Relaxed surfaces of CeRh3B (Pm-3m)

Miller indices refer to the conventional cell with roughly a = 4.2 Å. A slab's termination, or an adsorbate's site, needn't be the most stable one. Unless it was free, the lattice is the bulk crystal's, which may come from another functional.

A (100) slab with O added as an adsorbate (B4Ce4ORh12, net moment 0.3 μB), relaxed in RPBE with the first 10 atoms held:
21
Lattice="4.259 4.259 0 -4.259 4.259 0 0 0 21.9685" pbc="T T F"
B -2.13 2.13 6.491
B 2.13 2.13 6.491
Rh 0 2.13 6.726
Rh -2.13 4.259 6.726
Rh 2.13 4.259 6.726
Rh 0 6.389 6.726
Ce 0 0 8.67
Rh -2.13 2.13 8.67
Rh 2.13 2.13 8.67
Ce 0 4.259 8.67
Rh 0 6.389 10.726
B -2.114 2.13 10.777
B 2.114 2.13 10.777
Rh -2.13 4.259 10.848
Rh 2.13 4.259 10.848
Rh 0 2.13 11.011
Rh -2.093 6.389 12.819
Rh 2.093 6.389 12.819
Ce 0 4.345 13.022
Ce 0 8.432 13.022
O 0 6.389 13.989

A (100) slab with O added as an adsorbate (B4Ce4ORh12), relaxed in RPBE with the first 10 atoms held:
21
Lattice="4.259 4.259 0 -4.259 4.259 0 0 0 21.9685" pbc="T T F"
B -2.13 2.13 6.491
B 2.13 2.13 6.491
Rh 0 2.13 6.726
Rh -2.13 4.259 6.726
Rh 2.13 4.259 6.726
Rh 0 6.389 6.726
Ce 0 0 8.67
Rh -2.13 2.13 8.67
Rh 2.13 2.13 8.67
Ce 0 4.259 8.67
B -2.122 2.13 10.79
B 2.113 2.13 10.788
Rh -0.007 6.389 10.796
Rh -0.011 2.13 10.85
Rh -2.122 4.261 10.852
Rh 2.138 4.257 10.852
Rh -1.952 2.13 12.817
Rh 1.969 2.13 12.815
Ce 0.027 4.494 13.059
Ce 0.027 8.283 13.059
O 0.556 6.389 14.114
